Relaxed structures from a DFT study of a free-standing 0.7 nm thick (10-10) film of Ru (P63/mmc); 6 atomic layers, both faces Ru-terminated and cut 0.78 Å above the next layer, with 8.7 F atoms/nm² adsorbed in an ordered layer on the top face

They can include metastable forms, forms that only their symmetry keeps from distorting, and reference structures, such as a clean host or a free molecule. Many lattices were held, and may come from another functional.

A film (1 F and 6 Ru atoms), relaxed in PBEsol:
7
Lattice="2.7087 0 0 0 4.2646 0 0 0 20.5" pbc="T T F"
Ru 1.361 1.072 7.64
Ru 0.007 3.202 8.259
Ru 0.008 1.069 9.846
Ru 1.362 3.204 10.59
Ru 1.36 1.072 12.119
Ru 0.005 3.193 12.874
F 2.702 3.229 14.73

A film (1 F and 6 Ru atoms), relaxed in PBEsol:
7
Lattice="2.7087 0 0 0 4.2646 0 0 0 20.5" pbc="T T F"
Ru 1.333 1.08 7.628
Ru 2.684 3.209 8.273
Ru 2.678 1.076 9.842
Ru 1.334 3.215 10.579
Ru 1.309 1.103 12.135
Ru 0.001 3.171 12.806
F 0.626 0.344 14.113

A film (1 F and 6 Ru atoms), relaxed in PBEsol:
7
Lattice="2.7087 0 0 0 4.2646 0 0 0 20.5" pbc="T T F"
Ru 1.358 1.172 7.623
Ru 0.005 3.297 8.275
Ru 0.004 1.156 9.839
Ru 1.358 3.3 10.585
Ru 1.358 1.214 12.121
Ru 0.004 3.24 12.828
F 1.364 0.175 14.105

A film (1 F and 6 Ru atoms), relaxed in PBEsol:
7
Lattice="2.7087 0 0 0 4.2646 0 0 0 20.5" pbc="T T F"
Ru 1.424 1.015 7.616
Ru 0.07 3.159 8.241
Ru 0.07 1.022 9.823
Ru 1.424 3.129 10.574
Ru 1.424 0.985 12.093
Ru 0.07 3.2 12.851
F 0.07 2.822 14.669

A film (1 F and 6 Ru atoms, net moment 0.5 μB), relaxed in r2SCAN:
7
Lattice="2.7087 0 0 0 4.2646 0 0 0 20.5" pbc="T T F"
Ru 1.424 1.032 7.583
Ru 0.07 3.177 8.231
Ru 0.07 1.042 9.821
Ru 1.424 3.15 10.581
Ru 1.424 0.998 12.107
Ru 0.07 3.229 12.878
F 0.07 2.702 14.667

A film (1 F and 6 Ru atoms), relaxed in r2SCAN:
7
Lattice="2.7087 0 0 0 4.2646 0 0 0 20.5" pbc="T T F"
Ru 1.417 0.969 7.544
Ru 0.066 3.106 8.21
Ru 0.074 0.973 9.788
Ru 1.418 3.1 10.535
Ru 1.445 0.946 12.096
Ru 0.042 3.143 12.791
F 2.117 1.672 14.088

A film (1 F and 6 Ru atoms, net moment 0.6 μB), relaxed in r2SCAN:
7
Lattice="2.7087 0 0 0 4.2646 0 0 0 20.5" pbc="T T F"
Ru 1.418 0.97 7.543
Ru 0.065 3.104 8.213
Ru 0.074 0.972 9.787
Ru 1.418 3.101 10.535
Ru 1.445 0.948 12.095
Ru 0.042 3.143 12.791
F 2.117 1.671 14.088
